Relaxed structures from a DFT study of Nb on Ni's site in NiSi (Pnma)

They can include metastable forms and reference structures, such as a clean host or a free molecule. Learned potentials proposed many of the starting structures, and made any amorphous part.

A periodic cell (NbNi47Si48), relaxed in PBEsol:
96
Lattice="0 0 -11.022 0 -10.0772 -5.511 -10.1986 0 -5.511" pbc="T T T"
Ni -10.15 -9.243 -21.017
Si -9.288 -9.248 -18.803
Si -9.306 -5.895 -18.829
Ni -7.698 -7.559 -18.255
Ni -5.151 -7.53 -17.569
Si -6.744 -9.221 -17.009
Si -6.757 -5.875 -16.997
Si -8.556 -7.542 -16.053
Si -3.478 -7.534 -16.064
Si -8.568 -4.224 -16.081
Si -8.568 -0.819 -16.082
Ni -10.129 -9.227 -15.505
Ni -5.049 -9.198 -15.532
Ni -10.15 -5.877 -15.506
Ni -5.058 -5.777 -15.476
Ni -10.138 -2.521 -15.505
Ni -7.635 -2.521 -14.869
Ni -7.601 -9.209 -14.818
Ni -2.488 -9.212 -14.822
Ni -2.466 -5.95 -14.767
Ni -7.606 -5.869 -14.792
Si -6.006 -7.52 -14.272
Si -0.881 -7.576 -14.247
Si -6.037 -4.165 -14.173
Si -6.037 -0.878 -14.173
Si -4.188 -9.19 -13.368
Si -9.305 -9.224 -13.318
Si -9.288 -5.872 -13.292
Si -4.18 -5.879 -13.269
Si -9.279 -2.522 -13.305
Si -4.189 -2.521 -13.275
Ni -7.698 -7.561 -12.744
Ni -2.585 -7.567 -12.739
Ni -7.708 -4.201 -12.707
Ni -2.6 -4.195 -12.723
Ni -7.708 -0.842 -12.707
Ni -2.6 -0.848 -12.723
Ni -5.151 -7.59 -12.058
Ni -0.038 -7.553 -12.053
Ni -0.07 -4.21 -12.061
Ni -5.148 -4.211 -11.993
Ni -5.148 -0.831 -11.993
Si -6.758 -9.245 -11.486
Si -1.6 -9.219 -11.508
Si -6.744 -5.899 -11.498
Si -1.64 -5.883 -11.5
Si -6.728 -2.521 -11.472
Si -1.645 -2.521 -11.477
Si -3.478 -7.586 -10.552
Si -8.556 -7.578 -10.542
Si -8.563 -4.197 -10.514
Si -3.456 -4.205 -10.512
Si -8.563 -0.846 -10.514
Si -3.456 -0.838 -10.512
Ni -5.058 -9.342 -9.965
Ni -10.129 -5.893 -9.994
Ni -5.049 -5.922 -10.021
Ni -10.162 -2.521 -9.99
Ni -5.053 -2.521 -9.944
Ni -7.606 -9.251 -9.281
Ni -2.466 -9.17 -9.256
Ni -7.601 -5.911 -9.307
Ni -2.488 -5.908 -9.311
Ni -7.595 -2.522 -9.273
Ni -2.519 -2.521 -9.264
Si -6.006 -7.6 -8.76
Si -6.011 -4.244 -8.769
Si -0.904 -4.203 -8.753
Si -6.011 -0.799 -8.77
Si -0.904 -0.84 -8.753
Si -0.88 -7.544 -8.736
Si -4.188 -5.93 -7.857
Si -4.18 -9.241 -7.758
Si -9.307 -2.522 -7.789
Si -4.215 -2.522 -7.721
Ni -7.743 -4.256 -7.29
Ni -2.587 -4.233 -7.257
Ni -7.743 -0.787 -7.291
Ni -2.587 -0.81 -7.257
Ni -2.585 -7.554 -7.229
Ni -5.148 -4.327 -6.625
Ni -5.148 -0.716 -6.625
Ni -0.038 -7.567 -6.542
Ni -0.036 -4.196 -6.541
Ni -0.036 -0.847 -6.541
Si -6.874 -2.521 -6.157
Si -1.64 -9.237 -5.989
Si -1.599 -5.901 -5.997
Si -1.642 -2.522 -6.025
Si -3.321 -4.361 -5.066
Si -3.322 -0.682 -5.066
Nb -4.942 -2.522 -4.708
Ni -2.435 -2.521 -3.82
Si -0.918 -4.214 -3.237
Si -0.918 -0.829 -3.237
Ni -0.07 -0.833 -1.039
